Relaxed point defects in Hf3Nb2Al3 (P63/mcm)

Each is one defect in a periodic cell, named by the atoms that it adds and removes. Nearby atoms may have rearranged, and its site needn't be the most stable one. Unless it was free, the lattice is the bulk crystal's, which may come from another functional.

One Hf vacancy (Al18Hf17Nb12), relaxed in PBEsol:
47
Lattice="8.011 0 -5.3039 -4.0055 6.9377 -5.3039 4.0055 6.9377 5.3039" pbc="T T T"
Hf 4.982 5.286 -6.641
Al -0.756 6.945 -6.596
Hf 2.083 6.946 -6.6
Hf 4.972 8.613 -6.623
Al 6.407 11.102 -6.586
Al 6.414 2.766 -6.518
Nb 0.03 9.269 -5.295
Hf 7.086 1.627 -3.952
Al 1.597 2.806 -3.951
Al 5.632 4.127 -3.977
Hf 3.044 5.265 -3.975
Al 0.776 6.928 -3.951
Hf 5.902 6.938 -3.997
Al -2.006 7.027 -3.963
Al 8.77 6.971 -3.979
Hf 3.057 8.603 -3.984
Al 5.647 9.754 -3.971
Hf 7.119 12.238 -3.951
Al 1.619 11.092 -3.947
Nb 8.043 4.619 -2.653
Nb 4.002 2.295 -2.649
Nb -0.094 4.58 -2.645
Nb 0.003 9.269 -2.613
Nb 8.094 9.347 -2.647
Nb 4.024 11.576 -2.616
Al 7.217 6.951 -1.369
Al 2.421 9.703 -1.401
Hf 0.95 1.638 -1.335
Al 6.407 2.802 -1.335
Al 2.379 4.129 -1.348
Hf 4.961 5.263 -1.319
Hf 2.107 6.923 -1.315
Hf 10.072 6.936 -1.331
Al -0.732 6.974 -1.276
Hf 4.978 8.623 -1.303
Al 6.401 11.109 -1.306
Hf 0.98 12.197 -1.267
Nb 0.022 4.637 -0.014
Nb 8.011 4.639 0.007
Nb 7.99 9.241 -0.005
Nb 0.097 9.355 0.021
Nb 3.944 11.512 0.018
Al 1.641 2.812 1.313
Hf 3.049 5.304 1.337
Hf 5.925 6.947 1.343
Al 8.811 6.926 1.337
Hf 2.994 8.7 1.33

One Nb vacancy (Al18Hf18Nb11), relaxed in PBEsol:
47
Lattice="8.011 0 -5.3039 -4.0055 6.9377 -5.3039 4.0055 6.9377 5.3039" pbc="T T T"
Hf 4.896 5.315 -6.655
Al 6.402 11.105 -6.658
Al -0.767 6.926 -6.643
Hf 2.084 6.931 -6.619
Hf 4.994 8.629 -6.641
Al 6.423 2.834 -6.541
Nb 0 4.625 -5.259
Nb 0.006 9.247 -5.304
Al 5.666 4.146 -4.067
Al 8.768 6.896 -4.067
Hf 7.051 1.583 -3.953
Hf 3.035 5.236 -3.967
Hf -2.046 6.948 -3.967
Hf 5.856 6.978 -3.953
Hf 3.051 8.605 -3.989
Al 5.614 9.748 -3.965
Al 1.63 11.077 -3.965
Hf 7.044 12.215 -3.989
Al 1.595 2.778 -3.95
Al 0.802 6.93 -3.95
Nb 4.005 2.334 -2.652
Nb 8.011 4.625 -2.696
Nb -0.019 9.239 -2.652
Nb 8.03 9.239 -2.652
Nb 4.005 11.563 -2.652
Nb 0 4.625 -2.608
Hf 0.96 1.583 -1.351
Al 6.416 2.778 -1.354
Al 7.209 6.93 -1.354
Hf 2.155 6.978 -1.351
Hf 4.976 5.236 -1.337
Hf 10.057 6.948 -1.337
Hf 4.96 8.605 -1.315
Al 2.397 9.748 -1.339
Al 6.381 11.077 -1.339
Hf 0.967 12.215 -1.315
Al 2.345 4.146 -1.237
Al -0.757 6.896 -1.237
Nb 8.011 4.625 -0.045
Nb 8.005 9.247 0
Nb 0 9.258 0
Al 1.588 2.834 1.237
Hf 5.927 6.931 1.315
Al 8.778 6.926 1.339
Hf 3.017 8.629 1.337
Hf 3.115 5.315 1.351
Al 1.609 11.105 1.354

One Al vacancy (Al17Hf18Nb12), relaxed in PBEsol:
47
Lattice="8.011 0 -5.3039 -4.0055 6.9377 -5.3039 4.0055 6.9377 5.3039" pbc="T T T"
Al 6.411 2.806 -6.663
Al -0.831 6.938 -6.711
Al 6.411 11.069 -6.663
Hf 4.959 5.28 -6.634
Hf 2.054 6.938 -6.6
Hf 4.959 8.596 -6.634
Nb 4.014 2.313 -5.3
Nb 0.039 4.75 -5.279
Nb 0.039 9.126 -5.279
Nb 4.014 11.562 -5.3
Hf 7.061 1.668 -3.976
Al 1.605 2.802 -3.971
Al 5.612 4.143 -3.986
Hf 3.017 5.277 -3.955
Hf -1.997 6.938 -3.978
Hf 5.895 6.938 -3.955
Al 8.773 6.938 -3.97
Hf 3.017 8.599 -3.955
Al 5.612 9.733 -3.986
Al 1.605 11.074 -3.971
Hf 7.061 12.208 -3.976
Nb 8.01 4.604 -2.657
Nb 8.01 9.271 -2.657
Nb 4.019 2.314 -2.629
Nb 0.049 4.734 -2.65
Nb 0.049 9.141 -2.65
Nb 4.019 11.561 -2.629
Hf 0.957 1.675 -1.312
Al 6.409 2.784 -1.304
Al 2.431 4.131 -1.288
Hf 4.985 5.271 -1.323
Hf 2.081 6.938 -1.323
Al 7.249 6.938 -1.337
Hf 10.103 6.938 -1.33
Hf 4.985 8.605 -1.323
Al 2.431 9.744 -1.288
Al 6.409 11.091 -1.304
Hf 0.957 12.201 -1.312
Al -0.813 6.938 -1.226
Nb 0.017 4.606 -0.013
Nb 0.017 9.269 -0.013
Al 1.648 2.785 1.337
Hf 3.043 5.281 1.326
Hf 5.921 6.938 1.31
Al 8.796 6.938 1.327
Hf 3.043 8.595 1.326
Al 1.648 11.091 1.337
